Relaxed structures: amorphous Hf39Al33Y28 oxide

A learned potential made each cell by melting and quenching, and DFT then relaxed it at 0 K.

A cell of the glass, with its volume free (Al12Hf14O61Y10), relaxed in r2SCAN+rVV10:
97
Lattice="10.7084 0 0 0 10.7084 0 0 0 10.7084" pbc="T T T"
O 4.613 7.95 0.144
O 10.159 8.53 0.081
O 7.904 10.243 0.324
O 6.194 5.098 0.41
O 9.578 5.446 0.517
O 7.649 7.423 0.482
O 2.034 6.798 0.751
Y 0.737 2.538 0.881
O 2.736 9.563 0.999
Al 2.721 5.258 1.371
Hf 4.804 9.528 1.41
Hf 7.771 5.505 1.515
Al 7.952 8.85 1.46
O 10.314 0.124 1.581
Hf 8.439 1.7 1.736
O 4.22 2.524 1.66
Al 1.336 10.352 1.708
Y 0.06 7.052 1.761
O 7.541 3.564 2.028
O 1.354 4.389 2.164
O 1.843 1.17 2.363
O 6.498 1.289 2.397
O 6.525 9.279 2.434
O 9.958 2.748 2.544
O 3.982 5.211 2.664
O 9.093 8.38 2.703
O 0.85 9.045 2.847
Al 3.401 1.58 2.892
O 4.235 8.065 2.884
O 9.36 5.513 3.136
O 4.233 10.692 3.125
Y 5.679 3.24 3.191
O 6.694 6.206 3.197
Al 9.919 9.905 3.193
Al 10.597 4.196 3.253
O 8.564 0.325 3.36
Al 4.922 6.533 3.388
O 1.239 6.474 3.705
Hf 6.684 0.018 3.997
Al 3.9 9.254 4.113
O 3.652 2.571 4.323
Y 2.631 4.674 4.535
O 0.621 3.721 4.783
Hf 8.177 5.909 4.842
Hf 0.843 8.054 4.792
O 6.178 1.764 4.959
O 4.235 6.326 5.018
O 2.485 9.18 5.035
O 10.329 9.731 4.973
O 6.339 4.406 5.157
O 5.23 9.416 5.22
O 8.72 4.196 5.618
O 9.868 6.827 5.697
O 7.708 9.889 5.71
Al 7.335 2.944 5.791
O 8.72 1.775 5.883
O 6.957 6.876 6.125
Hf 10.306 3.022 6.417
O 3.614 4.13 6.505
Y 4.443 1.887 6.599
Hf 5.239 5.52 6.576
O 1.635 7.257 6.554
Hf 9.461 10.66 6.577
Hf 6.429 8.783 6.789
Al 0.238 6.344 7.023
O 0.206 1.265 7.113
Y 3.187 8.77 7.083
O 3.02 0.276 7.348
O 0.581 4.639 7.344
O 6.5 2.793 7.35
O 4.912 7.466 7.513
O 5.538 10.437 7.745
O 9.748 9.266 8.077
O 9.109 3.36 8.176
O 8.284 0.642 8.356
Al 7.753 2.344 8.519
O 4.968 5.029 8.534
Y 2.651 4.262 8.607
O 10.601 6.627 8.715
O 7.152 8.656 8.77
O 3.7 2.302 8.892
O 8.111 5.986 8.953
O 2.618 8.977 9.158
Hf 3.073 0.363 9.322
Hf 9.908 4.786 9.33
Hf 9.021 7.784 9.337
Hf 6.63 10.656 9.427
Y 5.989 6.673 9.605
Y 10.015 0.024 9.93
O 6.753 1.964 9.914
O 0.865 3.858 9.859
O 1.382 0.738 10.294
O 4.833 0.045 10.465
Y 5.084 3.298 10.499
O 3.325 4.593 10.621
O 9.416 2.055 10.68
Al 2.839 8.117 10.666

A cell of the glass, with its volume free (Al12Hf14O61Y10), relaxed in r2SCAN+rVV10:
97
Lattice="10.437 0 0 0 10.437 0 0 0 10.437" pbc="T T T"
Y 4.76 5.053 0.088
Al 5.098 8.535 0.055
Hf 2.988 0.061 0.236
Hf 9.731 1.4 0.225
O 9.32 4.858 0.262
O 1.228 6.83 0.41
O 3.18 2.084 0.536
Hf 0.939 4.757 0.702
O 5.994 6.787 0.825
Y 10.318 8.72 0.807
O 5.727 1.499 0.95
O 1.045 0.528 1.075
Al 8.004 3.977 1.26
O 3.664 8.845 1.264
O 6.269 9.111 1.386
O 8.303 2.294 1.452
O 8.822 7.214 1.514
O 9.13 10.392 1.815
Hf 7.097 0.392 1.935
Al 4.483 2.082 2.027
O 1.265 3.204 2.14
O 4.784 3.8 2.269
Al 1.596 1.514 2.433
Al 5.727 7.654 2.426
O 3.204 0.824 2.632
O 7.616 4.901 2.639
O 1.132 5.625 2.629
O 4.44 6.371 2.741
Y 2.439 7.398 2.651
O 0.458 8.486 2.927
O 5.425 1.155 3.424
Al 1.077 4.167 3.601
Hf 5.823 5.011 3.598
Y 9.27 6.527 3.625
O 6.89 7.029 3.662
O 5.213 8.769 3.697
O 0.949 1.25 4.032
O 9.838 4.179 3.975
Y 9.801 10.11 4.024
O 7.494 10.324 3.97
Hf 3.939 10.111 4.269
O 6.703 3.271 4.517
O 2.823 8.325 4.577
O 2.077 3.957 5.01
O 8.874 8.326 5.006
Hf 6.829 8.538 5.052
Hf 6.418 1.418 5.213
Hf 8.533 3.715 5.354
O 8.467 1.647 5.482
O 0.37 6.428 5.494
O 5.478 5.209 5.562
O 8.23 5.707 5.663
O 5.466 10.037 5.729
Y 1.844 1.848 6.046
O 4.303 1.938 6.033
O 2.884 10.26 6.072
Al 2.658 8.234 6.323
Hf 1.275 5.087 6.573
O 6.417 7.411 6.661
O 0.377 0.449 6.764
O 10.12 3.613 6.812
Al 6.847 5.605 6.887
Y 4.358 4.017 6.988
Y 9.429 7.483 7.028
O 2.781 6.381 7.075
O 7.487 3.832 7.27
O 8.175 9.416 7.347
O 1.209 8.412 7.433
O 4.064 8.585 7.409
Hf 4.436 0.226 7.493
Y 8.866 1.021 7.494
O 6.339 1.165 7.488
O 2.289 3.481 7.623
Al 5.209 7.359 8.042
O 5.474 5.597 8.188
Al 1.136 10.102 8.221
O 8.147 6.015 8.322
O 0.411 5.766 8.365
Hf 9.212 4.297 8.523
O 2.534 0.906 8.56
O 4.488 3.125 9.024
Hf 2.083 7.129 9.042
Al 7.767 9.269 9.051
O 10.161 0.093 9.229
O 8.708 2.478 9.179
O 6.396 8.158 9.226
Al 2.607 2.903 9.373
Y 6.454 2.211 9.474
O 8.999 8.09 9.526
O 4.664 10.11 9.534
O 4.036 7.212 9.596
O 1.798 9.094 9.693
O 7.714 0.289 10.04
O 0.699 2.98 9.96
O 2.611 4.751 10.043
O 6.892 4.363 10.376
Hf 7.825 6.604 10.38

A cell of the glass, with its volume free (Al12Hf14O61Y10), relaxed in r2SCAN+rVV10:
97
Lattice="10.6205 0 0 0 10.6205 0 0 0 10.6205" pbc="T T T"
O 8.331 0.658 0.026
O 2.766 10.118 0.043
O 3.682 7.285 0.394
O 2.67 3.097 0.525
Y 4.077 1.329 0.591
O 7.65 3.256 0.668
O 9.085 7.072 0.653
O 0.388 9.541 0.948
O 0.347 2.111 1.067
O 6.476 5.822 1.19
Hf 2.308 8.452 1.227
Hf 8.408 5.12 1.284
Y 3.2 5.19 1.296
Hf 9.028 1.988 1.434
O 0.85 6.963 1.39
Y 6.026 9.086 1.861
Al 1.698 2.706 2.013
Hf 9.873 8.352 2.133
O 5.353 0.551 2.199
O 9.306 3.829 2.491
O 3.744 9.177 2.487
O 1.57 4.351 2.649
O 8.056 9.09 2.585
O 2.789 1.531 2.776
O 4.76 4.536 2.921
Al 6.018 5.82 2.93
O 8.469 1.255 3.111
O 2.501 6.933 3.155
O 5.424 7.432 3.28
Al 1.035 5.891 3.439
O 10.075 6.795 3.503
O 7.685 5.68 3.562
Hf 4.119 0.33 3.739
O 10.361 9.623 3.74
Al 3.752 7.896 3.931
Hf 8.432 10.241 4.349
Y 8.323 3.329 4.442
Al 4.636 3.612 4.447
Al 8.745 6.654 4.674
O 6.143 10.097 4.673
O 3.186 9.441 4.819
O 4.738 1.879 4.946
O 10.268 2.705 5.148
O 6.141 4.146 5.159
O 3.174 4.167 5.235
O 0.905 5.412 5.171
O 8.139 8.222 5.264
O 7.786 1.349 5.45
O 4.214 7.019 5.451
Y 1.113 9.846 5.572
Hf 1.283 3.47 5.941
O 1.699 1.381 6.12
Y 5.944 8.303 6.11
Al 3.514 5.635 6.196
O 9.177 5.921 6.212
O 9.521 10.29 6.195
Hf 6.08 1.05 6.355
O 0.161 8.069 6.414
O 8.082 3.629 6.674
Al 0.342 6.346 6.7
Al 6.389 4.245 6.92
Al 9.184 8.684 7.005
Y 9.382 1.749 7.129
O 5.188 10.085 7.068
O 2.135 6.095 7.228
O 4.686 4.869 7.271
O 0.059 3.905 7.496
O 5.845 2.666 7.717
Al 2.155 1.265 7.832
O 7.517 8.434 7.756
O 2.331 3.181 7.877
O 2.067 10.013 7.906
O 7.496 0.708 8.002
Hf 8.969 4.84 8.138
O 6.996 5.271 8.345
O 4.451 7.608 8.359
O 10.245 6.446 8.456
Hf 4.165 3.423 8.705
O 0.615 1.268 8.818
O 3.627 1.356 8.837
O 9.625 9.402 8.77
Y 4.146 9.745 8.893
O 8.829 2.875 8.998
Hf 2.775 6.629 9.055
Hf 7.627 9.757 9.348
Hf 7.022 2.082 9.637
Hf 0.758 9.954 9.564
Y 0.714 3.34 9.723
Y 5.892 6.54 9.734
O 1.415 7.979 9.726
O 4.081 5.171 9.776
O 5.842 0.283 9.942
O 1.553 5.387 10.123
O 5.303 2.906 10.295
O 9.669 4.855 10.31
Al 0.043 6.488 10.297
O 6.513 8.486 10.442

A cell of the glass, with its volume free (Al12Hf14O61Y10), relaxed in r2SCAN+rVV10:
97
Lattice="10.6742 0 0 0 10.6742 0 0 0 10.6742" pbc="T T T"
Y 4.992 1.827 0.033
O 0.913 7.718 0.002
O 2.647 1.854 0.331
O 10.483 5.345 0.307
O 7.477 0.808 0.457
Y 9.473 10.191 0.478
O 9.089 7.92 0.719
Hf 10.58 3.468 0.957
O 3.824 7.512 0.983
O 8.517 3.537 1.067
O 6.228 8.878 1.236
Hf 6.701 4.464 1.283
Hf 4.124 9.473 1.432
O 4.866 3.599 1.524
O 1.869 4.014 1.455
Y 1.812 6.258 1.466
O 7.239 6.385 1.781
Al 6.895 10.461 1.783
O 5.334 0.53 2.106
Al 2.31 1.679 2.059
O 2.768 10.656 2.291
O 0.621 1.98 2.466
O 8.396 9.992 2.594
Y 8.896 7.427 2.942
O 0.183 6.351 2.972
O 3.615 5.521 3.078
Y 5.49 7.034 3.114
O 3.47 2.283 3.292
Al 4.413 3.882 3.3
O 6.422 4.307 3.416
O 4.525 9.021 3.486
O 9.539 3.729 3.625
Hf 4.285 0.555 4.031
Al 0.257 2.724 4.006
O 7.079 7.934 4.221
Al 10.47 5.282 4.327
O 1.237 4.162 4.446
Al 7.926 4.162 4.429
O 2.255 7.634 4.636
O 6.225 0.454 4.678
O 8.752 5.753 4.657
O 9.837 8.484 4.795
Y 8.025 9.759 4.876
Hf 2.713 5.572 5.004
Al 3.685 8.585 5.04
O 2.849 10.192 4.975
O 4.106 4.064 5.117
O 4.559 6.866 5.216
O 10.626 1.66 5.324
Al 0.728 8.008 5.405
O 7.769 2.837 5.615
O 0.465 6.266 5.768
O 4.249 1.532 6.01
Y 1.57 0.539 6.356
Hf 6.298 1.524 6.431
O 4.595 8.967 6.551
O 7.179 5.77 6.712
O 8.139 0.447 6.761
Y 9.074 6.713 6.765
Hf 5.81 7.202 6.791
O 0.928 9.005 6.844
Hf 9.367 2.318 6.944
O 7.538 8.512 6.9
O 2.661 5.089 6.966
Hf 3.774 3.355 7.113
O 9.838 4.269 7.107
O 5.752 3.138 7.417
O 2.003 2.435 7.523
O 10.556 0.993 7.91
O 4.942 5.815 7.984
Al 7.556 9.922 7.999
O 6.014 0.209 8.083
Y 0.92 4.933 8.167
O 2.514 10.599 8.344
Hf 4.347 9.714 8.432
O 0.005 7.003 8.478
O 8.315 2.612 8.642
Y 6.903 4.573 8.551
O 3.111 8.055 8.828
Hf 1.239 8.698 8.888
O 5.717 8.117 8.995
Hf 1.207 1.368 9.319
O 3.889 3.237 9.281
O 8.361 6.357 9.361
O 8.201 9.355 9.508
Hf 4.215 6.573 9.703
O 0.984 3.373 9.778
O 2.64 5.443 10.062
O 0.687 10.221 10.096
Al 10.012 6.835 10.217
O 6.599 3.204 10.313
O 4.379 10.362 10.346
Al 8.193 2.279 10.392
Al 2.66 3.692 10.519
O 5.958 5.807 10.46
Hf 7.217 7.615 10.502
O 9.984 1.72 10.639

A cell of the glass, with its volume free (Al12Hf15O63Y10), relaxed in r2SCAN+rVV10:
100
Lattice="10.745 0 0 0 10.745 0 0 0 10.745" pbc="T T T"
O 1.168 7.261 0.023
Al 4.94 0.327 0.239
O 6.085 1.727 0.243
Hf 3.282 7.82 0.225
O 1.522 4.821 0.291
O 5.1 6.747 0.343
Y 9.721 7.774 0.28
Al 6.353 8.055 0.26
O 1.987 2.151 0.403
O 5.153 9.317 0.372
Y 10.627 3.108 0.48
Al 7.91 5.469 0.896
O 10.072 9.903 1.046
O 9.679 5.362 1.052
O 8.362 2.189 1.177
Al 2.709 3.629 1.166
O 7.574 7.191 1.396
O 2.692 9.194 1.539
Al 6.659 2.701 1.573
O 6.714 4.442 1.636
Hf 1.884 0.366 1.728
O 3.951 0.74 1.694
O 7.386 9.948 1.779
Hf 0.944 5.891 2.029
O 10.71 1.424 2.088
O 2.912 6.544 2.083
Hf 8.933 0.367 2.28
O 1.266 3.889 2.323
O 3.95 3.611 2.466
Y 4.959 5.606 2.518
O 10.575 7.55 2.464
Hf 7.355 8.427 3.124
O 6.252 2.19 3.18
O 5.436 7.765 3.28
O 2.177 1.587 3.408
Hf 4.158 1.838 3.486
Y 3.413 8.653 3.507
O 1.472 9.973 3.605
O 9.098 9.549 3.725
Y 0.195 2.925 3.9
O 8.763 3.887 4.028
Hf 0.146 8.601 4.138
O 8.539 1.258 4.152
O 0.308 5.29 4.188
O 7.946 6.818 4.21
Al 7.499 2.718 4.346
O 4.165 10.598 4.502
O 5.25 5.35 4.645
O 1.958 7.586 4.706
O 6.841 9.376 4.879
Hf 9.136 5.505 5.186
O 3.823 2.358 5.376
Al 1.317 6.116 5.507
Y 2.022 0.502 5.649
O 10.369 7.159 5.632
Al 5.412 10.1 5.635
O 0.6 2.017 5.72
O 2.555 4.913 5.715
Y 6.194 7.016 5.713
Hf 8.512 10.513 5.705
O 6.588 3.163 5.757
O 10.542 9.971 5.804
Hf 4.305 4.189 6.027
O 4.67 8.638 6.305
O 6.363 0.502 6.489
O 9.88 4.431 6.831
O 7.76 5.906 6.754
O 8.69 1.432 6.959
Al 6.978 2.05 7.034
O 8.389 9.03 7.095
O 4.832 6.13 7.284
O 1.55 6.726 7.327
O 2.08 9.428 7.309
Y 10.72 8.43 7.393
Hf 3.38 7.657 7.578
Y 10.642 2.448 7.679
O 1.964 1.181 7.97
O 4.255 3.517 7.958
Hf 8.659 5.147 8.387
O 6.947 3.06 8.482
O 1.393 3.755 8.752
Al 8.109 9.414 8.761
Al 2.611 10.403 8.837
O 10.068 6.48 8.945
O 7.425 0.168 9.207
Hf 3.04 2.533 9.183
Hf 1.279 5.722 9.237
O 3.493 8.821 9.195
O 9.874 9.306 9.237
Y 5.178 5.074 9.326
O 3.197 6.347 9.299
O 9.341 3.564 9.429
O 3.968 0.7 9.525
O 9.989 1.32 9.798
Hf 7.914 1.913 9.821
O 7.56 8.153 9.775
O 7.367 5.416 9.949
Al 10.599 10.527 10.237
O 1.557 10.42 10.291
O 3.92 3.811 10.571

A cell of the glass, with its volume free (Al12Hf14O61Y10), relaxed in r2SCAN+rVV10:
97
Lattice="10.5909 0 0 0 10.5909 0 0 0 10.5909" pbc="T T T"
O 5.037 0.256 0.122
Y 7.509 7.689 0.059
Hf 3.035 9.853 0.193
Al 6.095 4.418 0.454
O 0.411 6.089 0.589
Al 3.495 2.668 0.766
Y 4.13 6.932 1.034
O 2.781 1.107 1.137
Al 0.234 9.799 1.218
O 3.056 4.194 1.608
O 8.168 6.205 1.6
O 9.71 8.459 1.645
Al 5.706 10.141 1.643
O 7.152 0.767 1.734
O 4.25 9.027 1.651
O 9.746 0.499 1.85
O 0.382 3.619 1.786
Al 9.835 6.665 1.773
O 6.9 8.813 1.844
O 1.769 9.484 1.882
O 5.527 5.236 1.952
O 4.943 2.522 2.236
O 2.714 6.711 2.657
Hf 1.61 4.991 2.846
Al 4.576 4.1 2.932
Hf 10.262 2.211 2.968
Hf 8.49 9.604 3.01
Y 3.027 0.095 3.223
O 8.357 2.739 3.234
O 10.525 6.173 3.292
O 5.287 0.067 3.407
Hf 6.54 1.887 3.424
Y 6.933 6.159 3.53
O 1.158 1.042 3.691
O 3.324 4.516 4.058
O 5.075 7.313 4.126
O 6.002 4.004 4.165
Al 3.303 7.329 4.213
O 7.929 8.044 4.158
O 7.603 0.218 4.385
O 10.156 9.553 4.386
O 0.963 3.627 4.464
O 2.767 8.956 4.756
O 3.424 1.859 4.958
Y 0.072 7.505 5.031
Y 6.066 9.128 5.015
Al 0.424 0.305 5.106
Al 2.629 3.377 5.142
O 9.904 1.695 5.225
O 2.093 6.468 5.231
O 6.164 2.069 5.635
O 7.208 5.67 5.743
Al 6.582 3.951 5.904
Al 4.604 1.39 6.112
Hf 10.267 3.519 6.146
O 10.261 5.501 6.174
Y 8.098 1.111 6.424
O 4.628 10.246 6.363
O 1.489 0.146 6.486
O 8.252 3.432 6.517
O 9.32 7.797 6.697
O 2.755 4.051 6.761
Hf 2.849 9.305 6.867
O 4.029 7.498 6.967
O 7.084 9.787 7.026
Hf 8.545 5.991 7.189
Hf 2.367 6.088 7.206
O 9.687 0.079 7.603
O 1.458 7.951 7.604
O 6.034 4.236 7.71
O 4.463 1.835 7.777
O 0.378 2.889 7.786
Hf 8.668 9.075 8.084
O 7.283 7.271 8.183
Hf 5.345 6.8 8.403
Y 0.903 0.914 8.641
O 7.331 1.715 8.59
Hf 3.826 3.525 8.559
Al 7.442 3.508 8.668
O 8.797 4.688 8.744
O 3.736 5.569 8.675
O 1.039 5.65 8.672
O 3.072 10.217 8.706
Y 5.55 10.534 8.68
O 9.444 7.767 9.494
Hf 0.832 7.428 9.629
O 5.263 8.367 9.551
O 2.329 2.869 9.735
O 7.772 9.969 9.817
Y 0.195 4.001 9.975
O 9.921 1.884 10.092
O 0.769 9.741 10.112
O 5.992 5.975 10.209
O 4.793 3.432 10.327
O 2.65 7.806 10.348
Hf 8.108 1.29 10.532
O 7.397 3.333 10.542
